Relaxed structures from a DFT study of these cases:
- the reaction C4H9S* + H2O → BuSH + OH* at a full inhibitor layer of butanethiol (bound by BuSH + OH* → C4H9S* + H2O; 3.0 per nm²) on hydroxylated monoclinic ZrO2(-111), with 4.5 bridging OH per nm²
- H2O adsorbed on a full inhibitor layer of butanethiol (bound by BuSH + OH* → C4H9S* + H2O; 3.0 per nm²) on hydroxylated monoclinic ZrO2(-111), with 4.5 bridging OH per nm²

They can include metastable forms and reference structures, such as a clean host or a free molecule. Learned potentials proposed many of the starting structures, and made any amorphous part.

A slab (C16H46O75S4Zr36), relaxed in r2SCAN+rVV10 with the first 45 atoms held:
177
Lattice="11.9703 0 0 -4.9808 11.1149 0 0 0 30" pbc="T T F"
H 0.136 2.003 6.001
H 6.455 5.707 6.001
H 0.808 9.414 6
H 7.439 2.711 6.131
H 1.79 6.416 6.131
H -3.862 10.115 6.135
O -0.314 2.757 6.399
O 6.005 6.461 6.4
O 0.357 10.167 6.4
O 7.946 3.331 6.665
O 2.297 7.037 6.664
O -3.355 10.739 6.665
O 10.665 0.424 7.316
O 5.014 4.129 7.315
O -0.636 7.834 7.316
O 4.149 0.677 7.63
O 8.146 0.699 7.563
Zr 9.684 2.355 7.648
O -1.501 4.382 7.631
O 2.496 4.404 7.561
Zr 4.033 6.059 7.648
O -3.155 8.109 7.562
O 4.819 8.087 7.63
Zr -1.617 9.764 7.648
Zr 3.741 2.632 8.046
Zr -1.91 6.337 8.046
Zr 4.411 10.042 8.046
Zr 6.226 0.108 8.101
Zr 0.575 3.813 8.1
Zr 6.894 7.518 8.101
O 1.751 2.014 8.175
O 8.07 5.719 8.178
O 2.42 9.424 8.178
Zr 0.501 0.4 8.405
Zr 6.821 4.106 8.405
Zr 1.17 7.811 8.405
O 5.89 2.14 8.743
O 0.24 5.845 8.743
O 6.559 9.55 8.743
O -0.659 2.231 9.026
O 5.661 5.936 9.027
O 0.01 9.641 9.027
O 8.57 3.07 9.241
O 2.919 6.775 9.241
O -2.731 10.48 9.241
O 3.803 3.01 9.991
O -1.858 6.725 9.987
O 4.464 10.415 9.991
O 6.684 0.19 10.325
O 1.025 3.894 10.307
O 7.356 7.597 10.309
O 0.243 0.314 10.544
O 6.567 4.013 10.541
O 0.91 7.732 10.543
Zr 6.226 9.432 10.842
Zr 5.556 2.035 10.86
Zr -0.105 5.744 10.865
O -1.408 4.166 11.038
O 4.914 7.871 11.03
O 4.253 0.471 11.053
Zr 6.056 6.032 11.125
Zr -0.272 2.335 11.162
Zr 0.398 9.746 11.181
Zr 8.628 3.536 11.262
Zr 2.961 7.244 11.266
Zr -2.682 10.975 11.257
O 9.737 1.714 11.411
O 4.104 5.438 11.42
O -1.555 9.155 11.426
Zr 8.427 0.141 11.595
Zr 2.773 3.874 11.574
Zr -2.85 7.561 11.597
O 1.793 1.887 11.868
O 8.119 5.559 11.88
O 2.462 9.261 11.888
O 7.299 1.982 12.118
O 1.643 5.693 12.069
O -3.994 9.402 12.082
O 4.569 2.937 12.466
O -1.109 6.631 12.458
O 5.213 10.292 12.451
O 6.145 6.553 13.126
O -0.224 2.79 13.172
O 0.497 10.236 13.22
O 2.616 -0.001 13.423
O 8.952 3.628 13.437
O 3.28 7.329 13.458
O 8.092 0.011 13.712
O 2.462 3.781 13.67
O -3.213 7.452 13.712
Zr 1.5 1.794 14.03
Zr 7.868 5.455 14.022
Zr 2.217 9.138 14.046
O 0.246 0.19 14.312
Zr 7.749 2.053 14.314
Zr -3.551 9.502 14.265
Zr 4.57 3.331 14.418
O 6.584 3.896 14.381
Zr 2.042 5.729 14.377
O 0.931 7.568 14.393
Zr 5.249 10.67 14.398
Zr -1.099 7.013 14.47
Zr 5.088 7.272 14.644
O 5.805 1.494 14.748
O 0.076 5.181 14.677
O 6.495 8.895 14.749
O -1.485 9.053 14.664
Zr -0.647 11.062 14.728
O 9.815 1.525 14.759
Zr -1.305 3.579 14.774
O 4.198 5.36 14.843
O 3.312 1.807 15.094
O -2.373 5.432 15.114
O 4.006 9.095 15.128
O 0.458 2.684 15.725
O 6.746 6.37 15.722
H 1.042 3.343 16.148
H 7.25 7.077 16.142
S 0.979 9.796 16.362
H 7.476 0.546 16.717
S 8.818 2.852 16.682
S -2.743 10.221 16.66
O -1.431 7.364 16.76
S 2.42 5.271 16.874
H 6.214 10.723 16.862
H -1.73 8.278 16.98
H 7.53 4.86 17.079
H -2.051 6.745 17.164
H 1.098 1.118 17.313
H 5.663 2.216 17.348
H 4.433 0.965 17.434
C 2.025 10.912 17.355
H 0.151 5.848 17.464
H 4.687 8.773 17.513
C 1.129 0.107 17.72
C 8.028 4.128 17.714
H 7.217 8.602 17.664
H 2.82 10.282 17.759
C 6.706 10.662 17.844
C 5.196 1.487 18.023
H -2.04 5.073 18.046
C 0.951 5.306 17.967
H 0.619 4.276 18.128
H 7.254 3.633 18.308
C 6.637 9.229 18.349
H 11.11 0.211 18.498
C 6.251 0.491 18.482
H 2.356 7.618 18.482
C 5.219 8.689 18.467
C 9.039 4.805 18.63
H 8.073 6.727 18.558
H 1.604 0.145 18.703
H 3.761 2.911 18.809
H 5.211 7.638 18.764
H 0.67 7.953 18.777
H 6.997 1.014 19.096
H 0.804 10.852 19.127
C 4.511 2.207 19.176
C 1.548 7.455 19.203
H 4.641 9.247 19.208
C 1.273 5.96 19.306
C 8.463 6.039 19.319
H 7.149 9.166 19.317
H 9.404 4.093 19.379
H -1.635 7.104 19.612
H 4.017 1.494 19.841
H 5.232 2.77 19.775
H 2.138 5.455 19.753
H 7.592 5.745 19.914
H 0.429 5.792 19.986
C -2.494 6.763 20.196
H 2.104 9.148 20.449
C 1.909 8.077 20.543
H -2.935 7.638 20.677
H -2.116 6.105 20.981
H 2.806 7.612 20.962
H 1.102 7.95 21.27

A slab (C16H46O75S4Zr36), relaxed in r2SCAN+rVV10 with the first 45 atoms held:
177
Lattice="11.9703 0 0 -4.9808 11.1149 0 0 0 30" pbc="T T F"
H 0.136 2.003 6.001
H 6.455 5.707 6.001
H 0.808 9.414 6
H 7.439 2.711 6.131
H 1.79 6.416 6.131
H -3.862 10.115 6.135
O -0.314 2.757 6.399
O 6.005 6.461 6.4
O 0.357 10.167 6.4
O 7.946 3.331 6.665
O 2.297 7.037 6.664
O -3.355 10.739 6.665
O 10.665 0.424 7.316
O 5.014 4.129 7.315
O -0.636 7.834 7.316
O 4.149 0.677 7.63
O 8.146 0.699 7.563
Zr 9.684 2.355 7.648
O -1.501 4.382 7.631
O 2.496 4.404 7.561
Zr 4.033 6.059 7.648
O -3.155 8.109 7.562
O 4.819 8.087 7.63
Zr -1.617 9.764 7.648
Zr 3.741 2.632 8.046
Zr -1.91 6.337 8.046
Zr 4.411 10.042 8.046
Zr 6.226 0.108 8.101
Zr 0.575 3.813 8.1
Zr 6.894 7.518 8.101
O 1.751 2.014 8.175
O 8.07 5.719 8.178
O 2.42 9.424 8.178
Zr 0.501 0.4 8.405
Zr 6.821 4.106 8.405
Zr 1.17 7.811 8.405
O 5.89 2.14 8.743
O 0.24 5.845 8.743
O 6.559 9.55 8.743
O -0.659 2.231 9.026
O 5.661 5.936 9.027
O 0.01 9.641 9.027
O 8.57 3.07 9.241
O 2.919 6.775 9.241
O -2.731 10.48 9.241
O 3.802 3.012 9.989
O -1.857 6.726 9.988
O 4.467 10.415 9.991
O 6.685 0.188 10.323
O 1.023 3.893 10.306
O 7.358 7.6 10.313
O 0.244 0.314 10.544
O 6.566 4.013 10.542
O 0.908 7.733 10.543
Zr 6.229 9.432 10.843
Zr 5.558 2.033 10.854
Zr -0.107 5.745 10.865
O 4.254 0.47 11.047
O -1.409 4.165 11.037
O 4.914 7.872 11.026
Zr 6.053 6.036 11.13
Zr -0.273 2.334 11.161
Zr 0.399 9.746 11.184
Zr 8.627 3.536 11.262
Zr 2.962 7.246 11.262
Zr -2.679 10.976 11.257
O 9.738 1.712 11.411
O 4.103 5.437 11.421
O -1.554 9.155 11.43
Zr 8.428 0.139 11.592
Zr 2.77 3.874 11.572
Zr -2.849 7.562 11.6
O 1.793 1.888 11.869
O 8.114 5.561 11.879
O 2.465 9.26 11.886
O 7.298 1.977 12.115
O 1.643 5.696 12.061
O -3.992 9.407 12.09
O 4.562 2.928 12.455
O -1.115 6.621 12.465
O 5.219 10.292 12.452
O 6.136 6.56 13.134
O -0.218 2.793 13.174
O 0.5 10.241 13.219
O 2.624 0.009 13.425
O 8.952 3.618 13.424
O 3.287 7.332 13.458
O 8.096 0.011 13.708
O 2.457 3.783 13.675
O -3.215 7.456 13.714
Zr 1.508 1.799 14.03
Zr 7.862 5.454 14.014
Zr 2.219 9.137 14.046
O 0.252 0.194 14.315
Zr 7.755 2.051 14.305
Zr -3.548 9.505 14.266
Zr 4.581 3.324 14.399
O 6.59 3.89 14.365
Zr 2.052 5.748 14.362
O 0.915 7.58 14.352
Zr 5.254 10.67 14.398
Zr -1.107 7.014 14.477
O 5.812 1.49 14.748
O 0.095 5.191 14.725
Zr 5.078 7.265 14.672
O -1.482 9.058 14.665
Zr -0.644 11.066 14.734
O 9.812 1.525 14.766
Zr -1.304 3.583 14.766
O 4.21 5.33 14.823
O 6.504 8.896 14.773
O 3.316 1.819 15.106
O -2.367 5.412 15.076
O 4.015 9.102 15.124
O 0.454 2.682 15.736
O 6.753 6.364 15.725
H 7.261 7.085 16.117
H 0.998 3.33 16.21
S 1.005 9.801 16.368
H 7.552 0.521 16.636
S -2.68 10.275 16.646
S 8.838 2.891 16.677
O -1.688 7.379 16.704
S 2.504 5.784 16.864
H 6.32 10.728 16.905
H -1.961 8.286 16.987
H 7.808 5.035 17.095
H 1.18 1.18 17.301
H 5.768 2.238 17.32
H -2.109 6.712 17.255
C 2.109 10.91 17.306
H 0.579 7.125 17.366
H 4.539 0.994 17.476
H 0.267 5.409 17.639
H 4.853 8.765 17.607
C 1.23 0.177 17.723
C 8.126 4.205 17.722
H 2.906 10.268 17.688
C 0.994 6.214 17.795
H 7.372 8.651 17.805
C 6.819 10.718 17.884
C 5.329 1.521 18.024
H 7.228 3.8 18.198
H -1.894 4.912 18.299
C 6.402 0.529 18.449
H 11.217 0.28 18.521
C 6.777 9.306 18.451
C 5.364 8.76 18.576
H 1.732 0.233 18.693
C 9.124 4.652 18.784
H 3.948 2.972 18.867
H 2.943 7.705 18.931
H 7.185 1.064 19.002
H 5.355 7.735 18.951
H 0.988 10.914 19.144
C 4.704 2.257 19.201
H 1.437 8.557 19.192
H 8.749 5.564 19.27
C 1.265 6.427 19.277
H 4.764 9.368 19.259
H 9.664 2.658 19.35
H 7.274 9.299 19.429
C 2.038 7.711 19.544
H 1.812 5.568 19.684
H 5.459 2.809 19.768
C 9.398 3.595 19.849
H 0.304 6.467 19.807
H 4.227 1.555 19.89
H -0.518 4.125 20.284
H 8.469 3.402 20.397
C -1.467 4 20.812
C 2.4 7.896 21.01
H 2.934 8.834 21.178
H -1.696 4.949 21.305
H 3.04 7.083 21.36
H -1.317 3.25 21.59
H 1.507 7.906 21.64

A slab (C16H44O74S4Zr36), relaxed in r2SCAN+rVV10 with the first 45 atoms held:
174
Lattice="11.9703 0 0 -4.9808 11.1149 0 0 0 30" pbc="T T F"
H 0.136 2.003 6.001
H 6.455 5.707 6.001
H 0.808 9.414 6
H 7.439 2.711 6.131
H 1.79 6.416 6.131
H -3.862 10.115 6.135
O -0.314 2.757 6.399
O 6.005 6.461 6.4
O 0.357 10.167 6.4
O 7.946 3.331 6.665
O 2.297 7.037 6.664
O -3.355 10.739 6.665
O 10.665 0.424 7.316
O 5.014 4.129 7.315
O -0.636 7.834 7.316
O 4.149 0.677 7.63
O 8.146 0.699 7.563
Zr 9.684 2.355 7.648
O -1.501 4.382 7.631
O 2.496 4.404 7.561
Zr 4.033 6.059 7.648
O -3.155 8.109 7.562
O 4.819 8.087 7.63
Zr -1.617 9.764 7.648
Zr 3.741 2.632 8.046
Zr -1.91 6.337 8.046
Zr 4.411 10.042 8.046
Zr 6.226 0.108 8.101
Zr 0.575 3.813 8.1
Zr 6.894 7.518 8.101
O 1.751 2.014 8.175
O 8.07 5.719 8.178
O 2.42 9.424 8.178
Zr 0.501 0.4 8.405
Zr 6.821 4.106 8.405
Zr 1.17 7.811 8.405
O 5.89 2.14 8.743
O 0.24 5.845 8.743
O 6.559 9.55 8.743
O -0.659 2.231 9.026
O 5.661 5.936 9.027
O 0.01 9.641 9.027
O 8.57 3.07 9.241
O 2.919 6.775 9.241
O -2.731 10.48 9.241
O 3.803 3.006 9.992
O -1.858 6.722 9.978
O 4.462 10.42 9.992
O 6.683 0.19 10.33
O 1.028 3.883 10.303
O 7.346 7.598 10.303
O 0.244 0.319 10.544
O 6.566 4.013 10.541
O 0.911 7.734 10.541
Zr -0.092 5.734 10.841
Zr 6.221 9.44 10.845
Zr 5.56 2.033 10.86
O -1.404 4.168 11.043
O 4.916 7.869 11.036
O 4.255 0.467 11.059
Zr 6.051 6.029 11.132
Zr -0.272 2.331 11.169
Zr 0.395 9.748 11.193
Zr 8.626 3.541 11.264
Zr 2.963 7.247 11.264
Zr -2.683 10.972 11.265
O 9.736 1.719 11.414
O 4.105 5.432 11.424
O -1.557 9.155 11.427
Zr 8.425 0.147 11.599
Zr 2.776 3.866 11.575
Zr -2.875 7.577 11.567
O 1.799 1.879 11.886
O 8.113 5.564 11.876
O 2.46 9.263 11.893
O 1.649 5.69 12.047
O 7.302 1.987 12.12
O -3.999 9.411 12.073
O -1.109 6.648 12.408
O 4.569 2.927 12.465
O 5.205 10.297 12.452
O 6.131 6.533 13.148
O -0.224 2.775 13.178
O 0.479 10.222 13.245
O 8.962 3.651 13.445
O -2.341 11.087 13.445
O 3.306 7.321 13.459
O 8.091 0.017 13.719
O 2.476 3.777 13.676
O -3.213 7.462 13.662
Zr 1.506 1.788 14.043
Zr 7.874 5.47 14.029
Zr 2.228 9.138 14.049
O 0.251 0.188 14.264
Zr 7.744 2.058 14.333
O 6.58 3.897 14.345
O 0.932 7.57 14.324
Zr -3.547 9.49 14.3
Zr 4.577 3.325 14.415
Zr 2.059 5.739 14.352
Zr -1.081 6.999 14.356
Zr 5.252 10.677 14.399
O 0.074 5.17 14.56
Zr 5.091 7.271 14.674
O 6.493 8.9 14.74
O 5.802 1.495 14.795
O 9.813 1.539 14.776
Zr -1.306 3.597 14.762
O -1.491 8.985 14.759
Zr -0.657 11.041 14.776
O 4.17 5.339 14.923
O 3.315 1.808 15.123
O -2.343 5.505 15.115
O 4.018 9.096 15.129
O 0.445 2.705 15.727
O 6.762 6.363 15.719
H 0.993 3.344 16.219
H 7.289 6.954 16.268
S 1.016 9.758 16.361
H 11.449 0.307 16.524
S 8.73 2.917 16.664
S -2.74 10.239 16.68
H 7.794 0.226 16.768
S 2.118 5.7 16.882
H 6.98 4.548 17.032
H 0.17 7.112 16.981
H -0.259 5.393 17.175
H 1.532 1.291 17.44
C 2.068 10.84 17.39
H 5.764 1.436 17.478
H 9.099 5.791 17.511
C 0.452 6.169 17.474
C 11.697 0.118 17.573
H 5.168 9.727 17.625
C 1.238 0.275 17.701
C 7.762 4.112 17.655
H 6.799 9.086 17.706
H 11.214 0.94 18.116
C 6.157 9.898 18.066
H 2.606 10.161 18.058
C 6.254 0.751 18.181
C 8.606 5.204 18.294
H 7.275 3.52 18.434
H 6.951 6.553 18.6
H -0.419 10.6 18.591
H 1.559 0.095 18.731
H 6.974 1.355 18.747
H 9.409 4.746 18.885
H 0.998 8.42 18.917
H 3.837 1.832 19.047
C 0.4 6.369 18.982
C 5.221 0.168 19.137
H -2.915 7.867 19.074
C 7.77 6.117 19.187
H -0.644 6.559 19.254
H 2.31 7.31 19.258
H 0.692 5.438 19.481
C 1.261 7.521 19.483
C 6.035 9.841 19.583
C 4.389 1.259 19.798
C 8.593 7.225 19.831
H 5.686 8.862 19.919
H 5.326 10.592 19.938
H 0.748 10.683 19.9
H 7.287 5.515 19.965
H 6.993 10.034 20.07
H 5.019 1.962 20.35
H -2.578 6.806 20.447
H 3.663 0.843 20.499
H 7.978 7.856 20.474
C 1.08 7.772 20.973
H 0.046 8.046 21.202
H 1.722 8.582 21.325
H 1.322 6.88 21.555

A slab (C12H36O75S3Zr36), relaxed in r2SCAN+rVV10 with the first 45 atoms held:
162
Lattice="11.9703 0 0 -4.9808 11.1149 0 0 0 30" pbc="T T F"
H 0.136 2.003 6.001
H 6.455 5.707 6.001
H 0.808 9.414 6
H 7.439 2.711 6.131
H 1.79 6.416 6.131
H -3.862 10.115 6.135
O -0.314 2.757 6.399
O 6.005 6.461 6.4
O 0.357 10.167 6.4
O 7.946 3.331 6.665
O 2.297 7.037 6.664
O -3.355 10.739 6.665
O 10.665 0.424 7.316
O 5.014 4.129 7.315
O -0.636 7.834 7.316
O 4.149 0.677 7.63
O 8.146 0.699 7.563
Zr 9.684 2.355 7.648
O -1.501 4.382 7.631
O 2.496 4.404 7.561
Zr 4.033 6.059 7.648
O -3.155 8.109 7.562
O 4.819 8.087 7.63
Zr -1.617 9.764 7.648
Zr 3.741 2.632 8.046
Zr -1.91 6.337 8.046
Zr 4.411 10.042 8.046
Zr 6.226 0.108 8.101
Zr 0.575 3.813 8.1
Zr 6.894 7.518 8.101
O 1.751 2.014 8.175
O 8.07 5.719 8.178
O 2.42 9.424 8.178
Zr 0.501 0.4 8.405
Zr 6.821 4.106 8.405
Zr 1.17 7.811 8.405
O 5.89 2.14 8.743
O 0.24 5.845 8.743
O 6.559 9.55 8.743
O -0.659 2.231 9.026
O 5.661 5.936 9.027
O 0.01 9.641 9.027
O 8.57 3.07 9.241
O 2.919 6.775 9.241
O -2.731 10.48 9.241
O 3.805 3.013 9.989
O -1.863 6.718 9.979
O 4.463 10.416 9.996
O 6.686 0.187 10.332
O 1.025 3.888 10.299
O 7.35 7.603 10.31
O 0.24 0.315 10.545
O 6.566 4.013 10.541
O 0.912 7.735 10.542
Zr -0.093 5.735 10.837
Zr 6.224 9.439 10.848
Zr 5.561 2.032 10.858
O 4.256 0.468 11.044
O -1.405 4.165 11.047
O 4.915 7.871 11.031
Zr 6.051 6.031 11.132
Zr -0.275 2.333 11.165
Zr 0.391 9.749 11.199
Zr 8.625 3.538 11.267
Zr 2.962 7.25 11.266
Zr -2.683 10.976 11.257
O 9.736 1.715 11.416
O 4.108 5.436 11.43
O -1.562 9.152 11.416
Zr 8.424 0.144 11.602
Zr 2.775 3.871 11.569
Zr -2.875 7.578 11.578
O 1.792 1.891 11.87
O 8.111 5.56 11.88
O 2.455 9.263 11.903
O 1.649 5.692 12.045
O 7.301 1.984 12.119
O -4 9.413 12.102
O -1.108 6.644 12.407
O 4.564 2.925 12.457
O 5.211 10.29 12.462
O 6.139 6.56 13.146
O -0.229 2.765 13.183
O 0.462 10.21 13.253
O -2.332 11.099 13.387
O 8.967 3.64 13.45
O 3.305 7.326 13.461
O 8.088 0.016 13.72
O 2.476 3.778 13.67
O -3.214 7.456 13.673
Zr 1.509 1.79 14.026
Zr 7.881 5.466 14.028
Zr 2.218 9.14 14.054
O 0.253 0.192 14.292
Zr 7.73 2.05 14.338
O 6.578 3.895 14.328
O 0.936 7.559 14.337
Zr -3.517 9.516 14.314
Zr 4.578 3.322 14.405
Zr 2.063 5.736 14.356
Zr -1.076 6.98 14.354
Zr 5.261 10.677 14.406
O 0.082 5.149 14.569
Zr 5.097 7.271 14.675
O -1.485 8.951 14.748
O 5.787 1.491 14.791
O 9.809 1.527 14.798
Zr -1.304 3.577 14.773
O 6.53 8.915 14.83
Zr -0.71 11.023 14.789
O 4.174 5.345 14.917
O 3.309 1.817 15.118
O -2.339 5.49 15.119
O 4.025 9.096 15.125
O 0.453 2.661 15.739
O 6.754 6.335 15.714
O -2.66 10.581 16.016
H 1.002 3.288 16.24
H 7.273 6.913 16.282
H 1.865 0.2 16.443
S 0.964 9.753 16.377
S 8.704 2.908 16.673
H 7.737 0.211 16.832
S 2.132 5.686 16.887
H 6.91 4.487 17.039
H 0.152 7.053 17.015
H -0.234 5.325 17.205
H 5.737 1.494 17.428
H 9.022 5.79 17.429
C 1.977 10.849 17.432
C 0.463 6.115 17.5
C 7.72 4.097 17.657
H 2.474 10.18 18.139
C 6.145 0.79 18.163
C 8.534 5.241 18.242
H -0.63 10.746 18.442
H 7.271 3.512 18.463
H 6.807 6.512 18.48
H -3.086 7.961 18.729
H 6.845 1.365 18.781
H 3.775 2.025 18.932
H 9.343 4.838 18.863
C 5.022 0.256 19.042
C 0.431 6.303 19.01
H 0.857 8.399 18.982
C 7.672 6.189 19.072
H 2.275 7.388 19.195
H -0.616 6.423 19.313
H 0.797 5.39 19.494
C 1.229 7.506 19.496
C 8.447 7.405 19.564
C 4.229 1.382 19.691
H 0.463 10.714 19.812
H 7.253 5.645 19.925
H 7.807 8.092 20.122
H -2.704 7.107 20.222
H 3.427 0.996 20.323
H 4.871 2.011 20.312
C 1.133 7.692 21.003
H 0.093 7.818 21.317
H 1.688 8.57 21.337
H 1.533 6.824 21.533
